Relaxed crystal structures

SnGeS4 (I-4), relaxed in r2SCAN:
{"group": "I-4", "cell": {"a": 5.82, "c": 9.399}, "sites": [["Ge", "2a", 0, 0, 0], ["Sn", "2c", 0, 0.5, 0.25], ["S", "8g", 0.2355, 0.2277, 0.1213]]}
